Relaxed surfaces of AuGeNi6 (P4/mmm)

Miller indices refer to the conventional cell with roughly a = 3.6 Å, c = 7.2 Å. A slab's termination, or an adsorbate's site, needn't be the most stable one. Unless it was free, the lattice is the bulk crystal's, which may come from another functional.

A (112) slab (5 Au, 5 Ge and 30 Ni atoms, net moment 10.8 μB), relaxed in RPBE:
40
Lattice="5.2261 0 0 0 8.9477 0 0 0 22.8189" pbc="T T F"
Au 0 5.883 7.02
Ge 2.613 1.401 7.141
Ni 0 1.398 7.215
Ni 1.287 3.544 7.199
Ni 3.939 3.544 7.199
Ni 2.613 5.986 7.241
Ni 1.32 8.193 7.275
Ni 3.906 8.193 7.275
Ni 1.317 2.038 9.245
Ni 3.909 2.038 9.245
Ni 0 4.389 9.273
Au 2.613 4.369 9.304
Ni 1.29 6.666 9.337
Ni 3.936 6.666 9.337
Ge 0 8.83 9.301
Ni 2.613 8.825 9.307
Ni 1.303 0.524 11.35
Ni 3.923 0.524 11.35
Au 0 2.843 11.409
Ni 2.613 2.843 11.409
Ni 0 7.317 11.409
Ge 2.613 7.317 11.409
Ni 1.303 5.161 11.469
Ni 3.923 5.161 11.469
Ni 0 1.297 13.546
Au 2.613 1.317 13.515
Ge 0 5.803 13.518
Ni 2.613 5.808 13.512
Ni 1.29 7.968 13.482
Ni 3.936 7.968 13.482
Ni 1.317 3.647 13.573
Ni 3.909 3.647 13.573
Ni 1.32 6.441 15.544
Ni 3.906 6.441 15.544
Ni 1.287 2.142 15.62
Ni 3.939 2.142 15.62
Ni 0 4.288 15.604
Ni 2.613 8.648 15.578
Ge 2.613 4.284 15.678
Au 0 8.75 15.799

A (112) slab with H added as an adsorbate (10 Au, 10 Ge, 1 H and 60 Ni atoms, net moment 21.1 μB), relaxed in RPBE with the first 48 atoms held:
81
Lattice="5.2261 8.9477 0 -5.2261 8.9477 0 0 0 22.8189" pbc="T T F"
Au 0 5.883 5.77
Au 0 14.831 5.77
Ni -1.287 3.544 5.949
Ni 1.287 3.544 5.949
Ge -2.613 10.349 5.891
Ge 2.613 10.349 5.891
Ni -1.287 12.492 5.949
Ni 1.287 12.492 5.949
Ni 0 1.398 5.965
Ni -2.613 5.986 5.991
Ni 2.613 5.986 5.991
Ni -3.906 8.193 6.025
Ni -1.32 8.193 6.025
Ni 1.32 8.193 6.025
Ni 3.906 8.193 6.025
Ni 0 10.346 5.965
Ni 0 4.389 8.023
Ni -3.909 10.986 7.995
Ni -1.317 10.986 7.995
Ni 1.317 10.986 7.995
Ni 3.909 10.986 7.995
Ni 0 13.337 8.023
Ni -1.29 6.666 8.087
Ni 1.29 6.666 8.087
Ni -2.613 8.825 8.057
Ge 0 8.83 8.051
Ni 2.613 8.825 8.057
Au -2.613 13.317 8.054
Au 2.613 13.317 8.054
Ni -1.29 15.614 8.087
Ni 1.29 15.614 8.087
Ge 0 17.778 8.051
Ni -3.923 9.472 10.1
Ni -1.303 9.472 10.1
Ni 1.303 9.472 10.1
Ni 3.923 9.472 10.1
Au 0 2.843 10.159
Ni -1.303 5.161 10.219
Ni 1.303 5.161 10.219
Ge -2.613 7.317 10.159
Ni 0 7.317 10.159
Ge 2.613 7.317 10.159
Ni -2.613 11.791 10.159
Au 0 11.791 10.159
Ni 2.613 11.791 10.159
Ni -1.303 14.109 10.219
Ni 1.303 14.109 10.219
Ni 0 16.264 10.159
Ni -3.935 7.97 12.232
Ni -1.289 7.967 12.237
Ni 1.289 7.967 12.237
Ni 3.935 7.97 12.232
Ni 0 1.294 12.295
Ni -1.305 3.649 12.333
Ni 1.305 3.649 12.333
Ni -2.603 5.814 12.267
Ge 0 5.805 12.278
Ni 2.603 5.814 12.267
Ni 0 10.247 12.295
Au -2.611 10.266 12.262
Au 2.611 10.266 12.262
Ni -1.321 12.597 12.317
Ni 1.321 12.597 12.317
Ge 0 14.753 12.26
Ni -1.304 6.443 14.345
Ni 1.304 6.443 14.345
Ni -2.617 8.65 14.323
Ni 2.617 8.65 14.323
Ni 0 13.248 14.338
Ni -1.323 15.401 14.284
Ni 1.323 15.401 14.284
Ni 0 4.295 14.431
Ni -3.95 11.084 14.361
Ni -1.292 11.109 14.368
Ni 1.292 11.109 14.368
Ni 3.95 11.084 14.361
Ge -2.614 13.24 14.407
Ge 2.614 13.24 14.407
Au 0 8.794 14.543
Au 0 17.697 14.556
H 0 5.804 15.265

A (112) slab with H added as an adsorbate (10 Au, 10 Ge, 1 H and 60 Ni atoms, net moment 20.8 μB), relaxed in RPBE with the first 48 atoms held:
81
Lattice="5.2261 8.9477 0 -5.2261 8.9477 0 0 0 22.8189" pbc="T T F"
Au 0 5.883 5.77
Au 0 14.831 5.77
Ni -1.287 3.544 5.949
Ni 1.287 3.544 5.949
Ge -2.613 10.349 5.891
Ge 2.613 10.349 5.891
Ni -1.287 12.492 5.949
Ni 1.287 12.492 5.949
Ni 0 1.398 5.965
Ni -2.613 5.986 5.991
Ni 2.613 5.986 5.991
Ni -3.906 8.193 6.025
Ni -1.32 8.193 6.025
Ni 1.32 8.193 6.025
Ni 3.906 8.193 6.025
Ni 0 10.346 5.965
Ni 0 4.389 8.023
Ni -3.909 10.986 7.995
Ni -1.317 10.986 7.995
Ni 1.317 10.986 7.995
Ni 3.909 10.986 7.995
Ni 0 13.337 8.023
Ni -1.29 6.666 8.087
Ni 1.29 6.666 8.087
Ni -2.613 8.825 8.057
Ge 0 8.83 8.051
Ni 2.613 8.825 8.057
Au -2.613 13.317 8.054
Au 2.613 13.317 8.054
Ni -1.29 15.614 8.087
Ni 1.29 15.614 8.087
Ge 0 17.778 8.051
Ni -3.923 9.472 10.1
Ni -1.303 9.472 10.1
Ni 1.303 9.472 10.1
Ni 3.923 9.472 10.1
Au 0 2.843 10.159
Ni -1.303 5.161 10.219
Ni 1.303 5.161 10.219
Ge -2.613 7.317 10.159
Ni 0 7.317 10.159
Ge 2.613 7.317 10.159
Ni -2.613 11.791 10.159
Au 0 11.791 10.159
Ni 2.613 11.791 10.159
Ni -1.303 14.109 10.219
Ni 1.303 14.109 10.219
Ni 0 16.264 10.159
Ni -3.934 7.97 12.232
Ni -1.288 7.973 12.23
Ni 1.288 7.973 12.23
Ni 3.934 7.97 12.232
Ni 0 1.294 12.289
Ni -1.311 3.652 12.326
Ni 1.311 3.652 12.326
Ni -2.613 5.811 12.255
Ge 0 5.796 12.274
Ni 2.613 5.811 12.255
Ni 0 10.243 12.294
Au -2.621 10.27 12.273
Au 2.621 10.27 12.273
Ni -1.319 12.593 12.32
Ni 1.319 12.593 12.32
Ge 0 14.751 12.262
Ni -1.315 6.444 14.284
Ni 1.315 6.444 14.284
Ni -2.61 8.647 14.329
Ni 2.61 8.647 14.329
Ni 0 13.239 14.349
Ni -1.322 15.389 14.289
Ni 1.322 15.389 14.289
Ni 0 4.294 14.422
Ni -3.917 11.077 14.399
Ni -1.279 11.09 14.368
Ni 1.279 11.09 14.368
Ni 3.917 11.077 14.399
Ge -2.606 13.241 14.413
Ge 2.606 13.241 14.413
Au 0 17.675 14.543
Au 0 8.752 14.551
H 0 2.765 15.244

A (112) slab with H added as an adsorbate (10 Au, 10 Ge, 1 H and 60 Ni atoms, net moment 21.3 μB), relaxed in RPBE with the first 48 atoms held:
81
Lattice="5.2261 8.9477 0 -5.2261 8.9477 0 0 0 22.8189" pbc="T T F"
Au 0 5.883 5.77
Au 0 14.831 5.77
Ni -1.287 3.544 5.949
Ni 1.287 3.544 5.949
Ge -2.613 10.349 5.891
Ge 2.613 10.349 5.891
Ni -1.287 12.492 5.949
Ni 1.287 12.492 5.949
Ni 0 1.398 5.965
Ni -2.613 5.986 5.991
Ni 2.613 5.986 5.991
Ni -3.906 8.193 6.025
Ni -1.32 8.193 6.025
Ni 1.32 8.193 6.025
Ni 3.906 8.193 6.025
Ni 0 10.346 5.965
Ni 0 4.389 8.023
Ni -3.909 10.986 7.995
Ni -1.317 10.986 7.995
Ni 1.317 10.986 7.995
Ni 3.909 10.986 7.995
Ni 0 13.337 8.023
Ni -1.29 6.666 8.087
Ni 1.29 6.666 8.087
Ni -2.613 8.825 8.057
Ge 0 8.83 8.051
Ni 2.613 8.825 8.057
Au -2.613 13.317 8.054
Au 2.613 13.317 8.054
Ni -1.29 15.614 8.087
Ni 1.29 15.614 8.087
Ge 0 17.778 8.051
Ni -3.923 9.472 10.1
Ni -1.303 9.472 10.1
Ni 1.303 9.472 10.1
Ni 3.923 9.472 10.1
Au 0 2.843 10.159
Ni -1.303 5.161 10.219
Ni 1.303 5.161 10.219
Ge -2.613 7.317 10.159
Ni 0 7.317 10.159
Ge 2.613 7.317 10.159
Ni -2.613 11.791 10.159
Au 0 11.791 10.159
Ni 2.613 11.791 10.159
Ni -1.303 14.109 10.219
Ni 1.303 14.109 10.219
Ni 0 16.264 10.159
Ni -3.932 7.975 12.24
Ni -1.294 7.975 12.24
Ni 1.286 7.97 12.234
Ni 3.94 7.97 12.234
Ni 0.003 1.303 12.306
Ni -1.319 3.646 12.322
Ni 1.313 3.643 12.328
Ni -2.613 5.812 12.259
Ge -0.002 5.805 12.263
Ni 2.613 5.807 12.257
Au -2.613 10.271 12.252
Ni -0.003 10.251 12.306
Au 2.613 10.263 12.268
Ni -1.313 12.59 12.328
Ni 1.319 12.594 12.322
Ge 0.002 14.752 12.263
Ni -0.002 4.291 14.344
Ni 1.319 6.442 14.289
Ni -1.328 6.462 14.285
Ni 2.613 8.648 14.333
Ni 0.002 13.239 14.344
Ni -1.319 15.39 14.289
Ni 1.328 15.41 14.285
Ni -2.613 8.713 14.389
Ni -3.912 11.078 14.43
Ni -1.315 11.078 14.43
Ni 1.276 11.101 14.366
Ni 3.95 11.101 14.366
Ge -2.613 13.236 14.413
Ge 2.613 13.246 14.421
Au 0.022 8.746 14.554
Au -0.022 17.693 14.554
H -2.613 10.245 15.201

A (112) slab with Cl added as an adsorbate (10 Au, 1 Cl, 10 Ge and 60 Ni atoms, net moment 21.7 μB), relaxed in RPBE with the first 48 atoms held:
81
Lattice="5.2261 8.9477 0 -5.2261 8.9477 0 0 0 22.8189" pbc="T T F"
Au 0 5.883 5.77
Au 0 14.831 5.77
Ni -1.287 3.544 5.949
Ni 1.287 3.544 5.949
Ge -2.613 10.349 5.891
Ge 2.613 10.349 5.891
Ni -1.287 12.492 5.949
Ni 1.287 12.492 5.949
Ni 0 1.398 5.965
Ni -2.613 5.986 5.991
Ni 2.613 5.986 5.991
Ni -3.906 8.193 6.025
Ni -1.32 8.193 6.025
Ni 1.32 8.193 6.025
Ni 3.906 8.193 6.025
Ni 0 10.346 5.965
Ni 0 4.389 8.023
Ni -3.909 10.986 7.995
Ni -1.317 10.986 7.995
Ni 1.317 10.986 7.995
Ni 3.909 10.986 7.995
Ni 0 13.337 8.023
Ni -1.29 6.666 8.087
Ni 1.29 6.666 8.087
Ni -2.613 8.825 8.057
Ge 0 8.83 8.051
Ni 2.613 8.825 8.057
Au -2.613 13.317 8.054
Au 2.613 13.317 8.054
Ni -1.29 15.614 8.087
Ni 1.29 15.614 8.087
Ge 0 17.778 8.051
Ni -3.923 9.472 10.1
Ni -1.303 9.472 10.1
Ni 1.303 9.472 10.1
Ni 3.923 9.472 10.1
Au 0 2.843 10.159
Ni -1.303 5.161 10.219
Ni 1.303 5.161 10.219
Ge -2.613 7.317 10.159
Ni 0 7.317 10.159
Ge 2.613 7.317 10.159
Ni -2.613 11.791 10.159
Au 0 11.791 10.159
Ni 2.613 11.791 10.159
Ni -1.303 14.109 10.219
Ni 1.303 14.109 10.219
Ni 0 16.264 10.159
Ni -3.935 7.967 12.232
Ni -1.289 7.957 12.248
Ni 1.289 7.957 12.248
Ni 3.935 7.967 12.232
Ni 0 1.291 12.299
Ni -1.292 3.646 12.348
Ni 1.292 3.646 12.348
Ni -2.585 5.813 12.288
Ge 0 5.803 12.311
Ni 2.585 5.813 12.288
Ni 0 10.242 12.279
Au -2.613 10.264 12.254
Au 2.613 10.264 12.254
Ni -1.321 12.595 12.296
Ni 1.321 12.595 12.296
Ge 0 14.752 12.252
Ni -2.627 8.671 14.322
Ni 2.627 8.671 14.322
Ni 0 13.25 14.322
Ni -1.308 15.409 14.286
Ni 1.308 15.409 14.286
Ni -1.346 6.453 14.392
Ni 1.346 6.453 14.392
Ni -3.945 11.074 14.363
Ni -1.285 11.105 14.355
Ni 1.285 11.105 14.355
Ni 3.945 11.074 14.363
Ge -2.572 13.219 14.37
Ge 2.572 13.219 14.37
Ni 0 4.282 14.463
Au 0 8.819 14.528
Au 0 17.701 14.571
Cl 0 5.837 16.217

A (112) slab with Cl added as an adsorbate (10 Au, 1 Cl, 10 Ge and 60 Ni atoms, net moment 21.7 μB), relaxed in RPBE with the first 48 atoms held:
81
Lattice="5.2261 8.9477 0 -5.2261 8.9477 0 0 0 22.8189" pbc="T T F"
Au 0 5.883 5.77
Au 0 14.831 5.77
Ni -1.287 3.544 5.949
Ni 1.287 3.544 5.949
Ge -2.613 10.349 5.891
Ge 2.613 10.349 5.891
Ni -1.287 12.492 5.949
Ni 1.287 12.492 5.949
Ni 0 1.398 5.965
Ni -2.613 5.986 5.991
Ni 2.613 5.986 5.991
Ni -3.906 8.193 6.025
Ni -1.32 8.193 6.025
Ni 1.32 8.193 6.025
Ni 3.906 8.193 6.025
Ni 0 10.346 5.965
Ni 0 4.389 8.023
Ni -3.909 10.986 7.995
Ni -1.317 10.986 7.995
Ni 1.317 10.986 7.995
Ni 3.909 10.986 7.995
Ni 0 13.337 8.023
Ni -1.29 6.666 8.087
Ni 1.29 6.666 8.087
Ni -2.613 8.825 8.057
Ge 0 8.83 8.051
Ni 2.613 8.825 8.057
Au -2.613 13.317 8.054
Au 2.613 13.317 8.054
Ni -1.29 15.614 8.087
Ni 1.29 15.614 8.087
Ge 0 17.778 8.051
Ni -3.923 9.472 10.1
Ni -1.303 9.472 10.1
Ni 1.303 9.472 10.1
Ni 3.923 9.472 10.1
Au 0 2.843 10.159
Ni -1.303 5.161 10.219
Ni 1.303 5.161 10.219
Ge -2.613 7.317 10.159
Ni 0 7.317 10.159
Ge 2.613 7.317 10.159
Ni -2.613 11.791 10.159
Au 0 11.791 10.159
Ni 2.613 11.791 10.159
Ni -1.303 14.109 10.219
Ni 1.303 14.109 10.219
Ni 0 16.264 10.159
Ni 2.613 5.815 12.242
Ni -3.923 7.98 12.245
Ni -1.303 7.98 12.245
Ni 1.284 7.981 12.219
Ni 3.943 7.981 12.219
Ni 0.006 1.321 12.312
Ni 1.306 3.637 12.338
Ni -1.322 3.651 12.317
Ni -2.613 5.814 12.254
Ge 0 5.811 12.252
Au -2.613 10.272 12.297
Ni -0.006 10.269 12.312
Au 2.613 10.269 12.261
Ni -1.306 12.585 12.338
Ni 1.322 12.598 12.317
Ge 0 14.759 12.252
Ni -0.023 4.316 14.338
Ni -1.326 6.46 14.278
Ni 1.314 6.463 14.274
Ni 2.613 8.664 14.326
Ni 0.023 13.263 14.338
Ni -1.314 15.41 14.274
Ni 1.326 15.408 14.278
Ni -2.613 8.658 14.427
Ni 1.293 11.116 14.363
Ni 3.933 11.116 14.363
Ge -2.613 13.301 14.363
Ge 2.613 13.256 14.422
Au 0.04 8.751 14.527
Ni -3.937 11.134 14.48
Ni -1.289 11.134 14.48
Au -0.04 17.699 14.527
Cl -2.613 10.221 16.183

A (112) slab with Cl added as an adsorbate (10 Au, 1 Cl, 10 Ge and 60 Ni atoms, net moment 21.1 μB), relaxed in RPBE with the first 48 atoms held:
81
Lattice="5.2261 8.9477 0 -5.2261 8.9477 0 0 0 22.8189" pbc="T T F"
Au 0 5.883 5.77
Au 0 14.831 5.77
Ni -1.287 3.544 5.949
Ni 1.287 3.544 5.949
Ge -2.613 10.349 5.891
Ge 2.613 10.349 5.891
Ni -1.287 12.492 5.949
Ni 1.287 12.492 5.949
Ni 0 1.398 5.965
Ni -2.613 5.986 5.991
Ni 2.613 5.986 5.991
Ni -3.906 8.193 6.025
Ni -1.32 8.193 6.025
Ni 1.32 8.193 6.025
Ni 3.906 8.193 6.025
Ni 0 10.346 5.965
Ni 0 4.389 8.023
Ni -3.909 10.986 7.995
Ni -1.317 10.986 7.995
Ni 1.317 10.986 7.995
Ni 3.909 10.986 7.995
Ni 0 13.337 8.023
Ni -1.29 6.666 8.087
Ni 1.29 6.666 8.087
Ni -2.613 8.825 8.057
Ge 0 8.83 8.051
Ni 2.613 8.825 8.057
Au -2.613 13.317 8.054
Au 2.613 13.317 8.054
Ni -1.29 15.614 8.087
Ni 1.29 15.614 8.087
Ge 0 17.778 8.051
Ni -3.923 9.472 10.1
Ni -1.303 9.472 10.1
Ni 1.303 9.472 10.1
Ni 3.923 9.472 10.1
Au 0 2.843 10.159
Ni -1.303 5.161 10.219
Ni 1.303 5.161 10.219
Ge -2.613 7.317 10.159
Ni 0 7.317 10.159
Ge 2.613 7.317 10.159
Ni -2.613 11.791 10.159
Au 0 11.791 10.159
Ni 2.613 11.791 10.159
Ni -1.303 14.109 10.219
Ni 1.303 14.109 10.219
Ni 0 16.264 10.159
Ni -2.611 5.814 12.245
Ni 2.611 5.814 12.245
Ni -3.941 7.969 12.228
Ni -1.293 7.974 12.222
Ni 1.293 7.974 12.222
Ni 3.941 7.969 12.228
Ni 0 1.284 12.284
Ni -1.314 3.64 12.306
Ni 1.314 3.64 12.306
Ge 0 5.805 12.253
Au -2.598 10.272 12.285
Ni 0 10.261 12.305
Au 2.598 10.272 12.285
Ni -1.309 12.597 12.344
Ni 1.309 12.597 12.344
Ge 0 14.729 12.28
Ni 0 4.292 14.339
Ni -1.318 6.44 14.28
Ni 1.318 6.44 14.28
Ni -2.624 8.628 14.323
Ni 2.624 8.628 14.323
Ni -1.323 15.388 14.278
Ni 1.323 15.388 14.278
Ni -3.967 11.085 14.36
Ni 3.967 11.085 14.36
Ni 0 13.242 14.438
Ge -2.661 13.254 14.372
Ge 2.661 13.254 14.372
Au 0 8.696 14.512
Ni -1.363 11.042 14.455
Ni 1.363 11.042 14.455
Au 0 17.691 14.55
Cl 0 11.661 16.211
